Relaxed point defects in Mg2GeO4 (Fd-3m)

Each is one defect in a periodic cell, named by the atoms that it adds and removes. Nearby atoms may have rearranged, and its site needn't be the most stable one. Unless it was free, the lattice is the bulk crystal's, which may come from another functional.

One interstitial Sn atom (Ge12Mg24O48Sn, charge +2), loosely relaxed in r2SCAN:
85
Lattice="8.2476 -4.1238 4.1238 8.2476 4.1238 -4.1238 4.1238 8.2476 4.1238" pbc="T T T"
O 9.977 5.757 -2.396
Mg 10.125 3.857 -2.237
O 8.145 3.965 -2.171
Mg 4.076 2.022 -1.998
O 6.105 2.041 -1.916
Sn 11.344 6.136 -1.092
Ge 11.301 8.578 -1.066
Ge 7.208 3.05 -0.983
O 10.383 4.256 -0.091
Mg 6.238 6.144 -0.05
O 8.303 6.185 -0.058
O 12.28 10.039 -0.097
O 10.287 0.017 0.007
O 8.291 2.047 0.023
Mg 10.311 2.038 0.008
O 12.342 2.002 -0.027
O 6.23 4.134 0.006
O 14.53 4.05 0.032
O 4.075 2.064 0.073
Mg 12.54 3.917 0.152
O 12.67 5.852 0.28
O 10.097 8.569 0.251
Ge 5.21 1.042 1.002
Ge 13.38 1.013 1.045
Ge 9.262 5.164 1.053
Ge 13.433 9.125 1.051
O 4.38 4.439 1.855
O 8.269 -0.001 2.045
Mg 10.315 -0.013 2.049
O 10.311 2.05 2.033
Mg 16.388 1.977 1.978
Mg 6.274 4.127 2.035
O 6.331 6.159 1.983
O 12.366 -0.036 2.062
O 4.052 0.151 2.129
Mg 8.273 2.031 2.064
O 14.413 2.049 2.051
O 6.199 2.061 2.082
O 16.516 4.046 2.097
O 8.297 4.08 2.077
O 12.4 4.072 2.124
Mg 14.463 4.117 2.103
O 10.324 6.181 2.065
O 14.483 6.152 2.11
Mg 10.286 8.248 2.139
O 12.348 8.177 2.078
O 16.534 8.202 2.061
O 8.258 8.26 2.116
O 14.44 10.195 2.058
Mg 16.496 10.254 2.066
Mg 12.415 6.115 2.153
Ge 7.23 -1.068 3.036
Ge 11.325 3.067 3.099
Ge 7.272 7.162 3.084
Ge 15.458 7.229 3.122
Mg 10.244 -2.157 4.012
O 8.217 -2.125 4.046
O 6.09 8.081 4.026
O 10.335 -0.076 4.115
Mg 12.411 0.018 4.076
O 8.307 2.038 4.127
O 12.406 2.059 4.065
O 6.224 4.047 4.102
Mg 8.274 4.092 4.14
O 14.435 4.084 4.142
Mg 10.316 6.144 4.127
O 12.354 6.186 4.143
Mg 12.388 8.23 4.136
O 18.545 8.275 4.088
Mg 6.3 1.98 4.174
O 10.305 4.081 4.167
Mg 16.446 4.146 4.174
O 8.274 6.153 4.168
O 16.432 6.22 4.196
O 10.331 8.204 4.155
Mg 18.378 6.39 4.377
Ge 9.245 0.907 5.112
Ge 13.413 5.159 5.133
Mg 12.626 2.265 6.005
Mg 10.306 4.131 6.184
O 12.335 4.15 6.167
O 10.257 6.185 6.156
O 14.431 6.181 6.169
O 10.402 1.801 6.277
Mg 12.322 4.134 8.185

One interstitial Sn atom (Ge12Mg24O48Sn, charge +4), loosely relaxed in r2SCAN:
85
Lattice="8.2476 -4.1238 4.1238 8.2476 4.1238 -4.1238 4.1238 8.2476 4.1238" pbc="T T T"
Mg 10.297 4.04 -2.302
O 10.084 5.974 -2.345
O 8.249 4.022 -2.187
O 10.436 2.152 -1.933
Ge 7.207 3.064 -1.096
Sn 10.415 6.319 -0.522
Ge 12.322 8.209 -0.479
O 6.213 4.146 -0.095
O 6.151 0 0.037
O 12.357 2.039 -0.016
O 4.099 2.062 -0.028
O 8.271 2.075 -0.035
Mg 12.469 3.997 0.003
O 14.445 4.101 -0.01
O 8.404 6.151 0.045
O 12.367 6.375 -0.01
O 10.492 8.259 -0.011
O 12.397 10.049 0.042
Mg 8.21 -0.009 0.051
Mg 10.336 2.055 0.059
O 10.299 4.292 0.06
Ge 13.386 0.994 1.003
Ge 5.105 1.06 1.048
Ge 9.148 5.007 1.321
Ge 13.494 9.354 1.376
Mg 16.351 1.993 1.813
Mg 6.218 4.086 1.864
O 4.24 4.257 1.936
O 6.23 6.129 1.944
O 8.25 -0.002 2.035
Mg 10.3 -0.005 2.033
O 12.343 -0.029 2.019
O 10.266 2.092 2.024
O 14.418 2.055 2.017
O 12.366 4.149 2
Mg 14.44 4.107 2.042
O 10.31 6.206 1.979
O 14.431 6.165 2.036
O 8.263 8.235 1.995
O 16.451 8.261 2.036
O 10.284 10.285 2.005
Mg 4.184 -2.051 2.064
O 4.064 0.035 2.109
Mg 8.225 1.967 2.094
O 6.158 2.078 2.095
O 16.535 4.04 2.115
O 12.331 8.228 2.094
O 8.125 3.971 2.207
Mg 12.431 6.145 2.159
Mg 10.251 8.312 2.172
Ge 7.198 -1.044 3.023
Ge 11.335 3.098 3.043
Ge 7.219 7.176 3.004
Ge 15.447 7.211 3.088
O 8.228 -2.102 3.99
Mg 10.281 -2.081 3.992
Mg 12.347 -0.012 4.049
O 12.373 2.043 4.017
Mg 14.394 2.053 4.024
O 6.126 8.162 3.987
O 10.313 -0.026 4.088
Mg 6.274 1.961 4.133
O 10.289 4.148 4.056
O 14.383 4.093 4.08
Mg 16.345 4.212 4.123
O 8.22 6.125 4.071
Mg 10.296 6.195 4.144
O 12.33 6.198 4.121
O 16.482 6.18 4.109
Mg 18.465 6.264 4.102
O 18.559 8.239 4.072
O 14.385 8.265 4.066
O 8.26 2.025 4.162
O 5.933 4.12 4.186
Mg 8.262 4.051 4.192
Ge 13.379 5.156 5.126
Ge 9.316 0.97 5.174
Mg 12.392 2.159 5.968
Mg 10.287 4.115 6.143
O 12.335 4.103 6.131
O 10.276 6.168 6.143
O 14.441 6.184 6.115
O 10.348 2.044 6.196
Mg 16.476 6.188 6.171
Mg 12.341 4.144 8.133

One interstitial Sn atom (Ge12Mg24O48Sn), loosely relaxed in r2SCAN:
85
Lattice="8.2476 -4.1238 4.1238 8.2476 4.1238 -4.1238 4.1238 8.2476 4.1238" pbc="T T T"
O 9.966 5.933 -2.354
Mg 10.229 4.038 -2.146
O 8.18 4.078 -2.11
O 6.098 2.086 -2.009
Ge 7.191 3.076 -1.047
Sn 10.58 7.114 -0.942
Ge 12.942 7.741 -0.454
O 12.306 2.062 -0.052
O 10.365 4.15 -0.087
O 6.214 4.194 -0.089
O 8.354 6.233 -0.074
O 10.236 0.042 -0.003
O 14.359 0.063 -0.037
O 4.069 2.061 0.004
O 8.238 2.073 0.005
Mg 10.276 2.07 -0.022
O 14.47 3.977 0.011
Mg 4.157 4.107 0.007
Mg 12.413 4.093 -0.029
O 12.166 10.484 -0.004
Mg 8.165 -0.002 0.064
O 12.794 6.01 0.177
O 9.923 8.551 0.254
Ge 5.084 0.987 1.015
Ge 13.318 1.046 1.015
Ge 9.342 5.139 0.986
Ge 13.044 9.385 1.145
Mg 6.45 4.116 1.821
Mg 16.312 1.976 1.927
O 6.216 1.952 1.97
Mg 8.275 2.026 2.037
O 10.315 2.032 2.021
O 8.389 4.069 1.989
O 12.351 4.108 2.048
O 4.472 4.252 1.954
O 6.231 6.16 1.994
O 10.341 6.205 2.005
O 16.468 8.247 2.004
O 14.331 10.27 2.039
Mg 12.332 -2.045 2.083
O 4.042 -0.041 2.051
O 8.25 -0.021 2.053
Mg 10.301 -0.008 2.057
O 12.33 0.007 2.079
O 14.355 2.077 2.06
Mg 14.387 4.107 2.06
O 16.538 4.065 2.093
Mg 4.152 6.214 2.062
Mg 12.419 6.179 2.117
O 14.488 6.153 2.08
O 8.144 8.277 2.116
Mg 10.171 8.281 2.15
O 12.169 8.255 2.262
Ge 7.188 -1.107 2.999
Ge 11.33 3.065 3.075
Ge 7.181 7.167 3.099
Ge 15.413 7.284 3.086
O 6.502 3.691 3.715
O 8.203 -2.116 4.023
Mg 10.264 -2.14 4.025
O 10.37 -0.081 4.141
Mg 6.489 1.783 4.128
O 8.412 1.973 4.078
O 12.348 2.047 4.124
Mg 14.383 2.081 4.095
Mg 8.316 4.053 4.075
O 10.313 4.115 4.108
O 14.359 4.105 4.095
O 8.224 6.107 4.095
Mg 10.276 6.154 4.078
O 12.33 6.187 4.127
O 6.107 8.172 4.079
O 10.231 8.173 4.139
Mg 16.302 4.259 4.201
O 16.394 6.291 4.169
Mg 18.419 6.306 4.159
Ge 13.354 5.154 5.148
Ge 9.355 0.964 5.167
O 10.242 6.144 6.108
Mg 8.182 6.15 6.131
O 10.328 2.033 6.208
Mg 10.275 4.102 6.156
O 12.326 4.114 6.161
O 14.403 6.189 6.153
Mg 12.307 4.157 8.205

One interstitial Sn atom (Ge12Mg24O48Sn, charge -2), loosely relaxed in r2SCAN:
85
Lattice="8.2476 -4.1238 4.1238 8.2476 4.1238 -4.1238 4.1238 8.2476 4.1238" pbc="T T T"
Mg 8.249 4.138 -4.104
O 8.338 4.166 -2.056
O 10.417 6.168 -2.098
O 6.165 2.191 -1.975
Mg 10.395 4.168 -2.03
Mg 8.35 6.201 -2.031
O 10.616 2.297 -1.877
Ge 11.619 7.141 -1.122
Ge 7.3 3.135 -1.025
O 11.919 10.543 -0.243
Mg 4.237 4.108 -0.062
Mg 8.235 -0.007 0.034
O 14.452 0.174 -0.012
Mg 2.129 2.025 -0.001
O 4.162 2.048 -0.035
O 8.314 2.063 -0.016
O 14.513 4.033 0.011
Mg 12.45 4.083 -0.002
O 6.292 4.196 -0.005
O 10.395 4.17 0.009
O 12.576 6.012 -0.036
Mg 6.256 6.205 0.041
O 8.307 6.268 0.002
O 6.173 -0.056 0.094
O 2.033 -0.026 0.058
Mg 10.377 2.106 0.058
O 12.425 2.103 0.054
O 10.243 0.1 0.18
O 9.983 8.773 0.434
Ge 11.831 8.848 0.438
Ge 5.187 1.049 1.047
Ge 9.328 5.18 0.998
Ge 13.439 1.099 1.091
Sn 14.052 8.869 1.379
O 4.339 4.094 1.86
O 6.293 2.033 2.004
Mg 8.31 2.05 2.032
Mg 6.324 4.097 1.997
O 8.362 4.085 1.993
O 12.431 4.085 2.043
O 14.417 6.003 1.989
Mg 12.373 6.113 2.039
O 16.742 8.293 2.006
Mg 4.296 -2.036 2.109
O 10.331 -2.043 2.103
O 4.199 0.019 2.086
O 8.299 -0.001 2.074
Mg 10.337 0.011 2.105
O 12.405 0.024 2.077
O 10.356 2.062 2.089
O 14.523 2.074 2.124
Mg 14.485 4.079 2.059
O 16.566 4.09 2.096
O 6.183 6.149 2.088
O 10.286 6.18 2.087
O 8.089 8.274 2.128
O 11.951 8.039 2.246
Mg 10.031 8.234 2.295
Ge 15.273 7.4 2.936
Ge 7.313 -1.067 3.096
Ge 11.416 3.076 3.086
Ge 7.169 7.165 3.168
O 6.584 3.86 3.857
Mg 18.203 6.509 4.001
O 10.405 -0.059 4.12
Mg 6.33 1.941 4.084
O 8.362 1.962 4.06
O 12.448 2.044 4.105
Mg 8.457 4.033 4.076
O 10.433 4.144 4.112
O 14.454 4.097 4.12
Mg 16.437 4.234 4.142
O 8.291 6.159 4.138
Mg 10.378 6.171 4.118
O 12.424 6.174 4.118
O 16.264 6.346 4.066
O 8.339 -2.075 4.158
Ge 9.34 0.962 5.138
Ge 13.469 5.175 5.149
Mg 12.374 2.047 6.122
O 10.316 2.062 6.106
Mg 10.447 4.153 6.146
Mg 16.484 6.219 6.138
O 12.449 4.135 6.173
O 10.425 6.178 6.154

One interstitial Sn atom (Ge12Mg24O48Sn, charge -1, atomic moments summing to 0.8 μB), loosely relaxed in r2SCAN:
85
Lattice="8.2476 -4.1238 4.1238 8.2476 4.1238 -4.1238 4.1238 8.2476 4.1238" pbc="T T T"
Mg 8.245 4.127 -4.101
O 8.337 4.164 -2.059
O 10.419 6.193 -2.079
O 6.163 2.177 -1.979
Mg 10.397 4.182 -2.026
Mg 8.337 6.209 -2.031
O 10.646 2.306 -1.862
Ge 11.665 7.114 -1.144
Ge 7.297 3.132 -1.029
O 11.967 10.485 -0.191
Mg 4.228 4.114 -0.07
Mg 8.219 -0.003 0.012
O 14.441 0.148 -0.018
Mg 2.12 2.034 0
O 4.155 2.051 -0.029
O 8.322 2.055 -0.03
Mg 12.458 4.085 0.005
O 14.525 4.05 0.013
O 6.283 4.193 -0.018
O 10.404 4.181 0.007
O 12.595 6.011 -0.023
Mg 6.243 6.208 0.035
O 8.294 6.26 0
O 6.172 -0.062 0.093
O 2.031 -0.026 0.064
O 10.259 0.084 0.071
Mg 10.381 2.13 0.056
O 12.435 2.103 0.052
O 9.981 8.716 0.423
Ge 11.802 8.777 0.452
Ge 5.19 1.053 1.04
Ge 9.326 5.183 0.991
Ge 13.445 1.097 1.091
Sn 14.105 8.971 1.301
O 4.337 4.094 1.856
Mg 12.355 -2.036 2.046
O 6.296 2.038 1.996
Mg 8.312 2.048 2.024
Mg 6.33 4.099 1.978
O 8.363 4.079 1.979
Mg 12.352 6.118 2.045
O 14.429 6.107 2.008
O 16.625 8.287 2.018
Mg 4.311 -1.997 2.117
O 10.322 -2.037 2.092
O 4.202 0.038 2.091
O 8.306 -0.005 2.05
Mg 10.338 0.008 2.073
O 12.394 0.021 2.062
O 10.361 2.057 2.072
O 14.514 2.089 2.118
O 12.434 4.101 2.052
Mg 14.486 4.113 2.063
O 16.551 4.109 2.098
O 6.179 6.151 2.092
O 10.279 6.175 2.092
O 8.086 8.275 2.132
O 11.951 8.052 2.216
Mg 10.018 8.227 2.301
Ge 15.354 7.332 3.005
Ge 7.319 -1.06 3.094
Ge 11.413 3.077 3.084
Ge 7.168 7.169 3.168
O 6.591 3.86 3.849
Mg 8.46 4.036 4.034
O 10.398 -0.049 4.112
Mg 6.344 1.946 4.065
O 8.371 1.971 4.064
O 12.436 2.046 4.11
O 10.421 4.135 4.125
O 14.443 4.113 4.117
O 8.278 6.15 4.15
Mg 10.377 6.166 4.123
O 12.419 6.179 4.115
O 16.311 6.305 4.112
Mg 18.249 6.475 4.068
O 8.334 -2.076 4.157
Mg 16.43 4.206 4.156
Ge 9.346 0.966 5.144
Ge 13.446 5.168 5.16
Mg 12.367 2.045 6.135
O 10.302 2.07 6.143
Mg 10.406 4.137 6.162
O 12.426 4.126 6.185
O 10.418 6.168 6.164

One interstitial Sn atom (Ge12Mg24O48Sn, charge +1, atomic moments summing to 0.8 μB), loosely relaxed in r2SCAN:
85
Lattice="8.2476 -4.1238 4.1238 8.2476 4.1238 -4.1238 4.1238 8.2476 4.1238" pbc="T T T"
O 9.998 5.949 -2.364
O 8.172 4.071 -2.092
Mg 10.243 4.057 -2.142
O 6.096 2.064 -2.034
O 10.233 2.074 -2.033
Ge 7.146 3.085 -1.038
Sn 10.813 7.049 -1.006
Ge 13.16 7.958 -0.253
O 6.137 4.169 -0.071
O 10.377 4.182 -0.091
O 8.254 6.204 -0.057
O 10.243 0.03 -0.021
O 14.349 0.051 -0.041
O 4.068 2.059 -0.003
O 8.229 2.076 -0.02
Mg 10.293 2.082 0.003
O 12.31 2.066 -0.05
O 14.426 4.005 -0.002
Mg 4.12 4.1 -0.011
Mg 12.401 4.09 -0.025
O 12.147 10.502 0.02
Mg 8.162 -0.015 0.081
O 12.667 6.2 0.086
O 10.064 8.469 0.176
Ge 5.09 0.984 1.002
Ge 13.317 1.041 1.012
Ge 9.329 5.171 0.962
Ge 12.967 9.559 1.317
Mg 6.457 4.053 1.798
Mg 10.301 -0.017 2.049
O 6.223 1.959 1.956
Mg 8.302 2.026 2.032
O 10.335 2.028 2.024
Mg 16.329 1.998 1.964
O 8.403 4.066 1.962
O 12.362 4.124 2.033
O 6.165 6.082 2.035
O 10.336 6.206 2.011
O 14.441 6.178 2.011
O 16.466 8.238 1.996
O 4.05 -0.016 2.062
O 8.246 -0.018 2.063
O 12.326 -0.014 2.062
O 14.352 2.068 2.06
Mg 14.4 4.107 2.062
O 16.498 4.076 2.073
Mg 12.392 6.177 2.129
O 8.141 8.236 2.075
Mg 10.158 8.253 2.136
O 4.284 4.131 2.153
O 12.155 8.272 2.274
Ge 7.176 -1.097 3.012
Ge 11.352 3.065 3.071
Ge 7.164 7.139 3.082
Ge 15.409 7.259 3.062
O 6.611 3.679 3.687
O 8.19 -2.097 4.048
Mg 10.251 -2.147 4.001
Mg 8.162 -4.066 4.082
Mg 6.486 1.773 4.071
O 8.418 1.966 4.068
O 12.348 2.027 4.139
Mg 14.383 2.076 4.104
Mg 8.395 4.049 4.063
O 10.355 4.119 4.111
O 14.372 4.099 4.096
O 8.219 6.106 4.093
Mg 10.279 6.159 4.085
O 12.334 6.188 4.125
O 16.392 6.229 4.13
Mg 18.401 6.29 4.132
O 6.105 8.159 4.072
O 10.23 8.172 4.13
O 10.367 -0.089 4.151
Mg 16.365 4.186 4.154
Ge 13.36 5.144 5.14
Ge 9.341 0.956 5.171
Mg 8.192 6.151 6.137
O 10.243 6.15 6.114
O 14.399 6.186 6.148
O 10.321 2.032 6.204
Mg 12.361 2.097 6.188
Mg 10.277 4.108 6.162
O 12.33 4.113 6.168
Mg 16.434 6.182 6.181

One interstitial Sn atom (Ge12Mg24O48Sn, charge +3, atomic moments summing to 0.9 μB), loosely relaxed in r2SCAN:
85
Lattice="8.2476 -4.1238 4.1238 8.2476 4.1238 -4.1238 4.1238 8.2476 4.1238" pbc="T T T"
O 10.122 5.994 -2.276
O 8.252 4.026 -2.185
Mg 10.29 4.046 -2.241
O 10.391 2.111 -1.969
Ge 7.22 3.066 -1.092
Ge 12.289 8.228 -0.638
Sn 10.533 6.404 -0.449
O 6.238 4.163 -0.105
O 6.151 -0.007 0.031
Mg 8.209 -0.009 0.042
O 12.353 2.042 -0.023
O 4.105 2.074 -0.022
O 8.263 2.075 -0.016
Mg 10.325 2.053 0.042
Mg 12.472 4.015 0.005
O 14.462 4.076 -0.009
O 10.284 4.266 0.025
O 8.407 6.145 0.009
O 12.379 10.076 -0.015
O 12.442 6.065 0.112
O 10.207 8.325 0.101
Ge 5.103 1.049 1.045
Ge 13.393 1.005 0.997
Ge 9.137 4.997 1.249
Ge 13.456 9.314 1.302
O 4.323 4.359 1.804
Mg 16.392 1.998 1.867
Mg 6.255 4.102 1.853
O 6.251 6.156 1.947
O 8.246 -0.014 2.035
Mg 10.295 -0.007 2.036
O 12.344 -0.019 2.007
O 10.259 2.081 2.021
O 14.435 2.051 2.015
O 12.373 4.117 2.025
Mg 14.446 4.106 2.041
O 10.291 6.182 1.969
O 14.441 6.169 2.049
O 8.236 8.255 2.036
O 16.452 8.26 2.035
O 10.282 10.304 2.022
Mg 4.167 -2.057 2.056
O 4.072 0 2.082
Mg 8.216 1.962 2.096
O 6.149 2.082 2.085
O 16.515 4.057 2.093
O 12.324 8.224 2.114
O 8.149 3.973 2.194
Mg 12.437 6.125 2.15
Mg 10.236 8.319 2.162
Ge 7.209 -1.064 3.035
Ge 11.32 3.096 3.042
Ge 7.217 7.187 3.036
Ge 15.44 7.223 3.095
O 8.242 -2.109 4.022
Mg 10.292 -2.078 4.04
Mg 12.367 0.01 4.007
O 12.387 2.063 4
Mg 14.415 2.066 4.026
O 6.125 8.167 4.03
O 10.316 -0.018 4.088
Mg 6.239 1.952 4.134
O 5.952 4.112 4.128
O 10.279 4.136 4.071
O 14.406 4.106 4.086
Mg 16.386 4.216 4.131
O 8.221 6.121 4.083
Mg 10.292 6.185 4.138
O 12.332 6.193 4.119
O 16.464 6.204 4.124
Mg 18.451 6.249 4.109
O 18.559 8.236 4.071
O 14.383 8.266 4.087
O 8.244 2.026 4.154
Mg 8.24 4.054 4.183
Ge 13.394 5.166 5.126
Ge 9.305 0.976 5.169
Mg 12.408 2.205 5.944
Mg 10.282 4.113 6.147
O 12.339 4.128 6.138
O 10.278 6.159 6.146
O 14.435 6.189 6.142
O 10.351 2.042 6.19
Mg 16.471 6.189 6.177
Mg 12.346 4.133 8.151
